Relaxed structures: R-3m PtCoO2(0001) on Pnma NiSi(111)

11 cells of PtCoO2(0001) on 2 of NiSi(111), with [41-50] along [10-1]; the film is strained by +1.6% and −1.0% in the plane and +0.1% along its normal. The learned potential PET-MAD placed the film on the substrate, for up to three pairs of terminations. DFT then relaxed up to 6 Å on each side of the interface, with the rest of the substrate held and the rest of the film rigid, and the same atoms of each slab alone.

The interface (22 Co, 40 Ni, 44 O, 22 Pt and 40 Si atoms), relaxed in r2SCAN+rVV10:
168
Lattice="4.2806 6.2264 0 -7.9145 6.2264 0 0 0 36" pbc="T T F"
Ni 1.601 3.507 6.536
Ni -0.216 9.733 6.536
Ni -5.246 7.321 6.932
Ni 0.852 7.321 6.932
Si -1.274 1.474 7.296
Si -3.092 7.7 7.296
Si -5.335 5.252 7.596
Si 0.762 5.252 7.596
Si -2.858 4.412 7.65
Ni -7.493 6.112 7.664
Ni -1.395 6.112 7.664
Si -4.675 10.638 7.65
Ni -0.702 3.598 7.951
Ni -2.519 9.825 7.951
Si 1.026 2.068 8.088
Si -0.791 8.295 8.088
Ni -2.786 2.448 8.888
Ni -4.603 8.675 8.888
Ni -3.705 6.184 9.017
Ni 2.393 6.184 9.017
Si -7.578 6.51 9.853
Si -1.48 6.51 9.853
Ni -5.837 5.004 9.992
Ni 0.26 5.004 9.992
Si -1.138 3.248 10.188
Si -3.593 4.221 10.182
Si 2.504 4.22 10.182
Si -2.955 9.474 10.188
Ni 1.095 2.46 10.361
Ni -0.722 8.687 10.361
Si -5.106 7.143 10.552
Si 0.991 7.142 10.552
Ni -1.069 1.246 11.307
Ni -2.886 7.473 11.307
Ni -1.907 4.987 11.575
Ni -3.724 11.213 11.575
Si -5.763 5.287 12.281
Si 0.335 5.287 12.281
Ni -4.054 3.76 12.492
Ni 2.044 3.76 12.492
Si 0.635 1.997 12.635
Si -1.182 8.223 12.635
Si -1.805 3 12.695
Si -3.622 9.226 12.695
Ni -5.031 7.463 12.838
Ni 1.067 7.463 12.838
Si -3.336 5.927 13.069
Si 2.758 5.924 13.087
Ni -7.184 6.247 13.751
Ni -1.062 6.231 13.765
Ni -0.103 3.752 13.998
Ni -1.91 9.977 13.979
Si -3.959 4.048 14.8
Si 2.136 4.003 14.8
Ni -2.214 2.521 15.137
Si 0.595 7.087 15.142
Si -1.838 7.974 15.108
Ni -4.061 8.718 15.123
Si 0.002 1.77 15.196
Si -5.52 7.002 15.164
Ni -3.293 6.196 15.337
Si -1.546 4.693 15.444
Ni 2.86 6.207 15.391
Si -3.331 10.911 15.392
Ni 0.686 5.101 16.133
Ni -5.383 5.064 16.306
Ni -0.202 8.837 16.529
Ni 1.687 2.506 16.583
Ni -2.432 7.607 17.228
Ni -0.609 1.495 17.386
Ni -1.457 5.154 17.545
Ni -3.511 11.318 17.483
Si -2.339 2.965 17.557
Si -4.175 8.978 17.619
Si 2.299 5.855 17.678
Si -3.663 5.714 17.769
Si -6.365 6.76 17.768
Si -0.169 6.977 17.776
Si -1.793 9.825 17.876
Si 0.518 3.89 17.967
Pt 1.597 7.461 19.36
Pt -5.294 5.442 19.517
Pt -5.663 8.252 19.48
Pt -2.838 4.206 19.565
Pt -3.101 7.13 19.634
Pt -0.819 8.716 19.609
Pt -0.01 0.191 19.668
Pt -0.466 2.861 19.679
Pt 1.879 4.752 19.684
Pt -3.413 9.94 19.673
Pt -0.643 5.842 19.765
O -0.065 0.22 21.747
O -2.892 4.176 21.72
O -5.428 5.313 21.737
O 1.671 7.577 21.725
O -5.698 8.158 21.705
O -0.342 3.04 21.774
O 1.945 4.734 21.795
O -0.596 5.873 21.818
O -3.146 7.021 21.754
O -0.867 8.709 21.762
O -3.42 9.841 21.763
Co 0.606 1.718 22.704
Co -1.955 2.844 22.707
Co -4.495 3.986 22.703
Co 0.331 4.543 22.745
Co -2.225 5.682 22.721
Co 2.602 6.251 22.716
Co -4.766 6.814 22.692
Co 0.07 7.383 22.722
Co -2.485 8.51 22.719
Co -5.034 9.638 22.72
Co -2.754 11.345 22.712
O -1.009 1.522 23.675
O 1.27 3.204 23.681
O -1.296 4.345 23.682
O -3.841 5.487 23.671
O 0.999 6.05 23.688
O -6.373 6.616 23.669
O -1.553 7.181 23.684
O -4.101 8.305 23.674
O 0.721 8.884 23.674
O -1.821 10.015 23.677
O -4.37 11.143 23.682
Pt -1.008 1.522 25.679
Pt 1.268 3.22 25.679
Pt -1.28 4.352 25.679
Pt -3.827 5.484 25.679
Pt 0.996 6.05 25.679
Pt -6.375 6.616 25.679
Pt -1.551 7.182 25.679
Pt -4.099 8.315 25.679
Pt 0.725 8.88 25.679
Pt -1.823 10.013 25.679
Pt -4.371 11.145 25.679
O -1.003 1.526 27.651
O 1.273 3.224 27.651
O -1.275 4.356 27.651
O -3.823 5.488 27.651
O 1.001 6.054 27.651
O -6.37 6.62 27.651
O -1.547 7.186 27.651
O -4.094 8.318 27.651
O 0.73 8.884 27.651
O -1.818 10.016 27.651
O -4.366 11.148 27.651
Co -0.071 0.192 28.646
Co -0.342 3.022 28.646
Co -2.89 4.154 28.646
Co 1.934 4.721 28.646
Co -5.438 5.287 28.646
Co -0.614 5.853 28.646
Co -3.162 6.985 28.646
Co 1.662 7.551 28.646
Co -5.709 8.117 28.646
Co -0.886 8.683 28.646
Co -3.433 9.815 28.646
O 0.594 1.695 29.514
O -1.954 2.827 29.514
O -4.502 3.959 29.514
O 0.322 4.525 29.514
O -2.226 5.657 29.514
O 2.598 6.223 29.514
O -4.773 6.789 29.514
O 0.051 7.355 29.514
O -2.497 8.487 29.514
O -5.045 9.619 29.514
O -2.769 11.317 29.514

The strained slab of R-3m PtCoO2(0001) alone (22 Co, 44 O and 22 Pt atoms), relaxed in r2SCAN+rVV10:
88
Lattice="4.2806 6.2264 0 -7.9145 6.2264 0 0 0 23.04" pbc="T T F"
Pt -0.075 0.203 6.64
Pt -0.346 3.033 6.64
Pt -2.894 4.165 6.64
Pt 1.93 4.731 6.64
Pt -5.442 5.297 6.64
Pt -0.618 5.863 6.64
Pt -3.166 6.995 6.64
Pt 1.658 7.561 6.64
Pt -5.713 8.127 6.64
Pt -0.89 8.693 6.64
Pt -3.437 9.825 6.64
O -0.075 0.212 8.668
O -0.346 3.042 8.668
O -2.894 4.174 8.668
O 1.93 4.74 8.668
O -5.441 5.306 8.668
O -0.618 5.872 8.668
O -3.165 7.005 8.668
O 1.658 7.571 8.668
O -5.713 8.137 8.668
O -0.889 8.703 8.668
O -3.437 9.835 8.668
Co 0.588 1.711 9.629
Co -1.959 2.843 9.629
Co -4.507 3.975 9.629
Co 0.317 4.541 9.629
Co -2.231 5.673 9.629
Co 2.593 6.239 9.629
Co -4.778 6.806 9.629
Co 0.045 7.372 9.629
Co -2.502 8.504 9.629
Co -5.05 9.636 9.629
Co -2.774 11.334 9.629
O -1.025 1.514 10.598
O 1.251 3.212 10.598
O -1.296 4.344 10.598
O -3.844 5.476 10.598
O 0.98 6.042 10.598
O -6.392 6.608 10.598
O -1.568 7.174 10.598
O -4.115 8.306 10.598
O 0.708 8.872 10.598
O -1.839 10.004 10.598
O -4.387 11.136 10.598
Pt -1.023 1.516 12.603
Pt 1.253 3.214 12.603
Pt -1.294 4.346 12.603
Pt -3.842 5.478 12.603
Pt 0.982 6.044 12.603
Pt -6.39 6.61 12.603
Pt -1.566 7.176 12.603
Pt -4.113 8.308 12.603
Pt 0.71 8.874 12.603
Pt -1.837 10.007 12.603
Pt -4.385 11.139 12.603
O -1.018 1.52 14.574
O 1.258 3.218 14.574
O -1.289 4.35 14.574
O -3.837 5.482 14.574
O 0.987 6.048 14.574
O -6.385 6.614 14.574
O -1.561 7.18 14.574
O -4.109 8.312 14.574
O 0.715 8.878 14.574
O -1.833 10.01 14.574
O -4.38 11.142 14.574
Co -0.085 0.186 15.569
Co -0.357 3.016 15.569
Co -2.905 4.148 15.569
Co 1.919 4.714 15.569
Co -5.452 5.281 15.569
Co -0.628 5.846 15.569
Co -3.176 6.979 15.569
Co 1.648 7.545 15.569
Co -5.724 8.111 15.569
Co -0.9 8.677 15.569
Co -3.448 9.809 15.569
O 0.579 1.689 16.437
O -1.969 2.821 16.437
O -4.516 3.953 16.437
O 0.308 4.519 16.437
O -2.24 5.651 16.437
O 2.584 6.217 16.437
O -4.788 6.783 16.437
O 0.036 7.349 16.437
O -2.512 8.481 16.437
O -5.059 9.613 16.437
O -2.783 11.311 16.437

The interface (22 Co, 40 Ni, 44 O, 22 Pt and 40 Si atoms), relaxed in r2SCAN+rVV10:
168
Lattice="4.2806 6.2264 0 -7.9145 6.2264 0 0 0 35.84" pbc="T T F"
Ni -5.175 7.168 6.554
Ni 0.923 7.168 6.554
Si -1.191 1.406 6.843
Si -3.008 7.633 6.843
Si -5.209 5.046 7.03
Si 0.888 5.046 7.03
Si -2.879 4.424 7.172
Ni -7.399 6.068 7.163
Ni -1.302 6.068 7.163
Si -4.696 10.65 7.172
Ni -0.696 3.553 7.425
Ni -2.513 9.779 7.425
Si 1.106 2.139 7.5
Si -0.711 8.365 7.5
Ni -2.784 2.45 8.361
Ni -4.601 8.677 8.361
Ni -3.675 6.186 8.571
Ni 2.422 6.186 8.571
Si -7.558 6.534 9.322
Si -1.461 6.534 9.322
Ni -5.838 5 9.468
Ni 0.259 5 9.468
Si -1.139 3.247 9.68
Si -3.596 4.207 9.684
Si 2.502 4.207 9.684
Si -2.955 9.473 9.68
Ni 1.093 2.459 9.852
Ni -0.724 8.685 9.852
Si -5.112 7.145 10.042
Si 0.985 7.145 10.042
Ni -1.063 1.245 10.796
Ni -2.88 7.471 10.796
Ni -1.905 4.991 11.059
Ni -3.722 11.217 11.059
Si -5.763 5.287 11.767
Si 0.335 5.287 11.767
Ni -4.054 3.76 11.978
Ni 2.044 3.76 11.978
Si 0.635 1.997 12.121
Si -1.182 8.223 12.121
Si -1.805 3 12.18
Si -3.622 9.226 12.18
Ni -5.031 7.463 12.323
Ni 1.067 7.463 12.323
Si -3.322 5.936 12.534
Si 2.776 5.936 12.534
Ni -7.162 6.232 13.243
Ni -1.082 6.231 13.219
Ni -0.077 3.752 13.513
Ni -1.932 9.992 13.496
Si 2.166 4.039 14.309
Si -3.975 4.103 14.313
Ni -2.246 2.548 14.431
Si 0.003 1.748 14.608
Si 0.607 7.028 14.597
Si -1.802 7.977 14.576
Ni -4.027 8.726 14.611
Si -5.475 6.965 14.683
Ni 2.852 6.244 14.791
Si -1.522 4.705 14.922
Ni -3.241 6.225 14.88
Si -3.341 10.945 14.98
Ni -5.47 5.014 15.805
Ni 0.714 5.092 15.778
Ni -0.156 8.766 15.928
Ni 1.682 2.472 15.972
Ni -0.358 1.339 16.817
Ni -2.331 7.838 16.778
Ni -1.582 5.161 17.021
Si -4.203 9.048 17.112
Ni -3.496 11.295 17.142
Si -2.355 2.491 17.162
Si 2.272 6.208 17.228
Si -0.139 6.891 17.201
Si -0.066 3.495 17.303
Si -6.218 6.712 17.421
Ni -3.75 4.224 17.46
Ni 2.049 4.108 17.659
Si -1.7 9.816 17.676
Si -3.403 6.343 17.84
Pt 0.376 1.137 19.389
Pt -2.137 2.298 19.474
Pt 0.262 3.909 19.522
Pt -2.377 5.043 19.536
Pt 2.451 5.676 19.528
Pt -5.003 6.354 19.47
Pt -0.049 6.793 19.48
Pt -2.529 7.939 19.452
Pt -5.032 9.09 19.527
Pt -2.858 10.792 19.535
Pt -0.337 9.682 19.607
O 0.492 1.123 21.602
O 0.229 3.949 21.648
O -2.298 5.067 21.633
O 2.511 5.658 21.645
O -4.871 6.215 21.615
O -0.033 6.776 21.645
O -2.577 7.907 21.594
O -5.122 9.034 21.627
O -2.037 2.242 21.658
O -0.309 9.586 21.668
O -2.859 10.745 21.651
Co -1.102 0.92 22.596
Co 1.166 2.612 22.579
Co -1.375 3.742 22.603
Co -3.926 4.881 22.59
Co 0.899 5.448 22.6
Co -6.478 6.018 22.586
Co -1.644 6.576 22.583
Co -4.197 7.707 22.576
Co 0.633 8.266 22.605
Co -1.924 9.406 22.596
Co -4.467 10.54 22.595
O -3.263 6.378 23.548
O -5.806 7.513 23.548
O -0.435 2.414 23.56
O -2.993 3.553 23.561
O 1.833 4.108 23.556
O -5.541 4.684 23.556
O -0.717 5.252 23.56
O 1.568 6.942 23.565
O -0.993 8.07 23.556
O -3.535 9.201 23.552
O -3.801 12.037 23.558
Pt -0.441 2.419 25.557
Pt -2.989 3.551 25.557
Pt 1.835 4.117 25.557
Pt -5.536 4.683 25.557
Pt -0.713 5.249 25.557
Pt -3.26 6.381 25.557
Pt 1.563 6.947 25.557
Pt -5.808 7.513 25.557
Pt -0.984 8.079 25.557
Pt -3.532 9.211 25.557
Pt -3.803 12.041 25.557
O -0.436 2.423 27.529
O -2.984 3.555 27.529
O 1.84 4.121 27.529
O -5.532 4.687 27.529
O -0.708 5.253 27.529
O -3.256 6.385 27.529
O 1.568 6.951 27.529
O -5.803 7.517 27.529
O -0.979 8.083 27.529
O -3.527 9.215 27.529
O -3.799 12.045 27.529
Co 0.496 1.089 28.524
Co -2.051 2.221 28.524
Co 0.225 3.919 28.524
Co -2.323 5.051 28.524
Co 2.501 5.617 28.524
Co -4.871 6.183 28.524
Co -0.047 6.749 28.524
Co -2.595 7.881 28.524
Co -5.142 9.014 28.524
Co -0.318 9.58 28.524
Co -2.866 10.712 28.524
O -1.115 0.894 29.391
O 1.161 2.592 29.391
O -1.387 3.724 29.391
O -3.935 4.856 29.391
O 0.889 5.422 29.391
O -6.482 5.988 29.391
O -1.659 6.554 29.391
O -4.206 7.686 29.391
O 0.618 8.252 29.391
O -1.93 9.384 29.391
O -4.478 10.516 29.391

The interface (22 Co, 40 Ni, 44 O, 22 Pt and 40 Si atoms), relaxed in r2SCAN+rVV10:
168
Lattice="4.2806 6.2264 0 -7.9145 6.2264 0 0 0 35.84" pbc="T T F"
Si -3.016 2.707 6.569
Si -4.833 8.934 6.569
Si -4.794 5.717 6.737
Si 1.303 5.717 6.737
Si -7.133 6.461 6.749
Si -1.036 6.461 6.749
Ni -1.384 1.145 6.76
Ni -3.201 7.371 6.76
Ni -2.573 4.868 7.01
Ni -4.39 11.094 7.01
Si -0.727 3.432 7.139
Si -2.544 9.659 7.139
Ni -4.67 3.71 7.877
Ni 1.428 3.71 7.877
Ni -5.527 7.452 8.197
Ni 0.57 7.452 8.197
Si -1.451 1.576 8.941
Si -3.268 7.802 8.941
Ni -7.674 6.249 9.109
Ni -1.576 6.249 9.109
Si -2.973 4.47 9.256
Si -5.417 5.456 9.291
Si 0.68 5.456 9.291
Si -4.79 10.696 9.256
Ni -0.721 3.718 9.507
Ni -2.538 9.944 9.507
Si 0.983 2.192 9.654
Si -0.834 8.418 9.654
Ni -2.88 2.489 10.427
Ni -4.697 8.715 10.427
Ni -3.729 6.234 10.661
Ni 2.368 6.234 10.661
Si -7.58 6.536 11.389
Si -1.482 6.536 11.389
Ni -5.871 5.009 11.6
Ni 0.227 5.009 11.6
Si -1.182 3.246 11.743
Si -2.999 9.472 11.743
Si -3.622 4.249 11.803
Si 2.475 4.249 11.803
Ni 1.067 2.486 11.946
Ni -0.75 8.712 11.946
Si -5.139 7.185 12.157
Si 0.959 7.185 12.157
Ni -1.083 1.269 12.84
Ni -2.906 7.493 12.857
Ni -1.899 5.006 13.124
Ni -3.722 11.213 13.123
Si 0.283 5.3 13.949
Ni -4.104 3.777 13.989
Ni 1.996 3.75 14.008
Si -5.829 5.32 13.971
Si 0.604 1.929 14.334
Si -1.808 3.015 14.306
Si -1.221 8.232 14.277
Si -3.663 9.234 14.318
Ni 1.047 7.494 14.425
Ni -5.061 7.46 14.482
Si -3.301 5.982 14.561
Si 2.917 6.079 14.586
Ni -1.094 6.276 15.486
Ni -0.13 3.689 15.646
Ni -7.065 6.25 15.65
Ni -2.015 9.944 15.671
Si 2.083 4.351 16.124
Si -3.976 4.155 16.177
Ni -2.273 2.644 16.555
Ni -4.213 8.944 16.58
Ni -3.493 6.329 16.735
Ni 2.778 6.349 16.755
Si 0.571 7.196 16.824
Si -2.136 8.034 16.983
Si -1.756 4.759 17.199
Si -5.569 7.236 17.264
Ni 0.418 5.186 17.424
Ni -5.499 5.079 17.51
Si -3.6 11.004 17.472
Si -0.422 1.848 17.554
Ni 1.454 2.973 17.601
Ni -0.317 8.948 17.677
Pt 2.92 6.028 19.321
Pt 0.369 7.038 19.304
Pt -2.138 8.227 19.346
Pt -1.753 2.623 19.351
Pt -1.917 5.38 19.381
Pt -4.516 6.601 19.374
Pt -4.697 9.406 19.371
Pt 0.888 1.496 19.501
Pt -2.532 11.094 19.539
Pt -4.284 3.962 19.6
Pt 0.641 4.258 19.589
O -1.7 2.625 21.542
O 2.857 6.017 21.536
O -4.489 6.6 21.549
O 0.319 7.152 21.534
O -2.228 8.285 21.543
O -4.764 9.418 21.53
O 0.863 1.472 21.583
O -4.221 3.768 21.621
O 0.581 4.318 21.617
O -1.958 5.463 21.566
O -2.507 11.114 21.608
Co -0.762 1.287 22.512
Co 1.527 2.988 22.526
Co -1.035 4.124 22.526
Co -3.559 5.271 22.537
Co 1.252 5.829 22.517
Co -6.113 6.388 22.535
Co -1.293 6.958 22.509
Co -3.834 8.09 22.507
Co 0.984 8.643 22.517
Co -1.57 9.777 22.535
Co -4.124 10.92 22.519
O -0.092 2.785 23.487
O -2.637 3.922 23.493
O 2.185 4.491 23.485
O -5.181 5.059 23.496
O -0.364 5.628 23.488
O -7.739 6.19 23.489
O -2.902 6.77 23.488
O 1.915 7.32 23.48
O -5.446 7.888 23.485
O -0.63 8.448 23.487
O -3.186 9.585 23.486
Pt -0.087 2.797 25.488
Pt -2.634 3.929 25.488
Pt 2.189 4.495 25.488
Pt -5.182 5.061 25.488
Pt -0.358 5.627 25.488
Pt -7.73 6.193 25.488
Pt -2.906 6.759 25.488
Pt 1.918 7.325 25.488
Pt -5.454 7.891 25.488
Pt -0.63 8.457 25.488
Pt -3.177 9.589 25.488
O -0.082 2.801 27.459
O -2.63 3.933 27.459
O 2.194 4.499 27.459
O -5.177 5.065 27.459
O -0.354 5.631 27.459
O -7.725 6.197 27.459
O -2.901 6.763 27.459
O 1.923 7.329 27.459
O -5.449 7.895 27.459
O -0.625 8.461 27.459
O -3.173 9.593 27.459
Co 0.851 1.467 28.454
Co -1.697 2.599 28.454
Co -4.245 3.731 28.454
Co 0.579 4.297 28.454
Co -1.969 5.429 28.454
Co 2.855 5.995 28.454
Co -4.516 6.561 28.454
Co 0.307 7.127 28.454
Co -2.24 8.259 28.454
Co -4.788 9.392 28.454
Co -2.512 11.09 28.454
O -0.761 1.272 29.322
O 1.515 2.97 29.322
O -1.032 4.102 29.322
O -3.58 5.234 29.322
O 1.244 5.8 29.322
O -6.128 6.366 29.322
O -1.304 6.932 29.322
O -3.852 8.064 29.322
O 0.972 8.63 29.322
O -1.576 9.762 29.322
O -4.123 10.894 29.322
